Relaxed structures: Si0.5Ge0.5/Si0.78125Ge0.21875 on Si(001)

Each layer is strained to the substrate's lattice, and an alloy is one quasirandom cell.

A superlattice of the two layers (Ge31Si65), relaxed in r2SCAN:
96
Lattice="7.682 0 0 0 7.682 0 0 0 33.3401" pbc="T T T"
Ge 3.846 0.002 0.694
Ge 7.678 0.005 0.728
Si 3.847 3.837 0.683
Si 7.676 3.835 0.703
Si 1.929 3.862 2.048
Si 5.75 0.027 2.121
Si 5.753 3.813 2.059
Si 1.933 7.66 2.111
Ge 1.947 1.937 3.465
Si 5.734 1.937 3.467
Si 1.947 5.744 3.454
Ge 5.736 5.745 3.466
Si 3.868 1.951 4.871
Ge 7.651 1.952 4.878
Ge 0.034 5.73 4.875
Si 3.811 5.731 4.866
Si 3.84 3.842 6.246
Ge 3.84 7.681 6.243
Ge 0.001 -0.001 6.307
Si 0.001 3.842 6.304
Ge 1.939 0.032 7.741
Ge 1.936 3.811 7.678
Ge 5.745 3.873 7.677
Ge 5.742 7.65 7.739
Si 1.952 1.942 9.142
Ge 5.731 1.94 9.142
Ge 1.95 5.743 9.142
Si 5.729 5.741 9.142
Ge 0.032 1.956 10.545
Si 3.813 1.953 10.546
Si 3.867 5.73 10.545
Ge 7.651 5.727 10.544
Ge 3.84 0 11.922
Si 3.839 3.842 11.934
Ge 0.001 0 11.973
Si 0.001 3.842 11.989
Si 5.748 0.029 13.346
Si 5.745 3.814 13.315
Si 1.937 3.871 13.321
Si 1.933 7.652 13.351
Ge 1.948 1.925 14.711
Si 5.733 1.927 14.708
Si 1.948 5.757 14.722
Ge 5.733 5.758 14.708
Si 3.87 1.903 16.114
Ge 7.649 1.929 16.125
Ge 0.022 5.754 16.132
Si 3.821 5.78 16.121
Si 3.849 0.004 17.491
Si 7.675 0.003 17.521
Ge 3.846 3.838 17.508
Si 7.677 3.839 17.547
Si 1.923 0.029 18.845
Si 1.905 3.813 18.894
Si 5.777 3.848 18.918
Si 5.76 7.676 18.881
Ge 1.92 5.778 20.248
Si 1.918 1.905 20.251
Si 5.765 1.911 20.252
Si 5.763 5.772 20.271
Si 0.003 1.911 21.619
Si 3.84 1.89 21.602
Si 3.859 5.793 21.639
Si 7.666 5.772 21.646
Si 3.844 0.013 23.013
Si 7.68 0.006 23
Si 0.022 3.836 22.978
Ge 3.818 3.83 22.99
Si 1.911 0.02 24.362
Si 5.771 0.024 24.367
Si 1.891 3.82 24.388
Ge 5.794 3.818 24.396
Si 1.887 1.91 25.748
Si 5.795 1.886 25.772
Ge 1.912 5.77 25.774
Ge 5.769 5.8 25.799
Ge 3.839 1.886 27.126
Si 0.002 1.906 27.155
Si 0.005 5.773 27.206
Si 3.835 5.79 27.18
Si 7.679 3.828 28.525
Si 0.003 0.011 28.553
Ge 3.844 3.851 28.552
Si 3.838 7.669 28.568
Si 1.916 0.022 29.916
Si 5.767 0.003 29.923
Si 1.889 3.816 29.908
Si 5.794 3.835 29.927
Si 1.914 1.925 31.288
Si 5.769 1.922 31.293
Ge 1.908 5.755 31.297
Si 5.774 5.757 31.282
Si 3.838 1.944 32.638
Si 0.003 1.937 32.659
Si 3.872 5.736 32.653
Si 7.651 5.744 32.685
